Relaxed structures: FeSn with Co on 4 of 12 Fe sites and In on 5 of 12 Sn sites

The cell and atoms relaxed within their starting symmetry. The learned potential PET-MAD chose the sites of any additives.

The crystal (Co4Fe8In5Sn7), relaxed in r2SCAN:
24
Lattice="6.9169 0.0169 -0.0227 -0.8526 6.8596 0.0011 -3.2002 -3.3189 9.1018" pbc="T T T"
Fe 2.999 3.465 0.025
In 3.461 1.02 1.128
Fe 0.995 2.175 1.132
Sn 5.461 3.283 1.106
Fe 4.054 5.571 1.146
Fe -0.969 0.851 2.273
In 1.986 4.351 2.342
Co 3.942 -0.373 3.402
Sn 1.487 0.739 3.369
Co -0.015 3.005 3.399
Sn -1.404 5.31 3.405
In -2.007 1.757 4.534
Co 1.829 -1.63 4.611
Sn 4.295 -1.771 5.635
Fe 2.858 0.518 5.65
Sn 1.417 2.79 5.656
Fe -1.011 3.939 5.684
In 0.84 -0.741 6.845
Fe 3.874 2.687 6.762
Fe -1.2 -2.029 7.928
Co 1.845 1.404 7.94
Sn -2.628 0.264 7.964
Sn -0.594 2.56 7.973
In 2.854 3.546 9.052
